Relaxed surfaces of Th3Ni3Sb4 (R3m)

Miller indices refer to the conventional cell with roughly a = 9.1 Å, c = 11.1 Å. A slab's termination, or an adsorbate's site, needn't be the most stable one. Unless it was free, the lattice is the bulk crystal's, which may come from another functional.

A (10-11) slab (12 Ni, 16 Sb and 12 Th atoms), relaxed in r2SCAN with the first 16 atoms held:
40
Lattice="8.9868 0 0 0 9.1796 0 0 0 28.4604" pbc="T T F"
Sb 6.441 2.097 12.498
Sb 1.948 2.493 12.498
Sb 1.948 6.687 12.498
Sb 6.441 7.083 12.498
Th 3.94 0 12.661
Th 8.434 4.59 12.661
Ni 6.222 0 14.23
Ni 1.728 4.59 14.23
Th 1.744 2.15 15.668
Th 6.237 2.44 15.668
Th 6.237 6.74 15.668
Th 1.744 7.029 15.668
Sb 4.125 0 15.87
Sb 8.618 4.59 15.87
Sb 8.388 0 15.985
Sb 3.895 4.59 15.985
Ni 2.013 4.59 8.409
Sb 4.198 0 9.349
Sb 8.633 4.59 9.252
Th 1.921 2.22 9.383
Th 6.44 2.262 9.358
Th 6.44 6.918 9.358
Th 1.921 6.959 9.383
Sb 8.656 0 9.61
Sb 4.234 4.59 9.604
Ni 4.21 2.235 10.931
Ni 8.621 2.371 10.944
Ni 8.621 6.809 10.944
Ni 4.21 6.945 10.931
Ni 3.988 2.181 17.334
Ni 3.988 6.999 17.334
Ni 8.45 2.369 17.386
Ni 8.45 6.811 17.386
Ni 7.185 0 18.177
Sb 1.762 2.245 18.915
Sb 6.276 2.277 18.924
Sb 1.762 6.935 18.915
Sb 6.276 6.902 18.924
Th 4.024 0 19.077
Th 8.653 4.59 19.097
